Relaxed crystal structures

HfNb3O6 (R-3), relaxed in r2SCAN:
{"group": "R-3", "cell": {"a": 8.152, "c": 14.552}, "sites": [["Hf", "6c", 0, 0, 0.2754], ["Nb", "18f", 0.2101, 0.1888, 0.0774], ["O", "18f", 0.4151, 0.171, -0.0028], ["O", "18f", 0.0223, 0.204, 0.1726]]}

BeNb2O4 (P63/mmc), relaxed in r2SCAN:
{"group": "P6_3/mmc", "cell": {"a": 5.814, "c": 9.99}, "sites": [["Be", "4f", "1/3", "2/3", -0.0374], ["Nb", "2b", 0, 0, 0.25], ["Nb", "6h", 0.5008, 0.0016, 0.25], ["O", "4f", "1/3", "2/3", 0.1195], ["O", "12k", 0.1809, 0.3618, -0.1172]]}
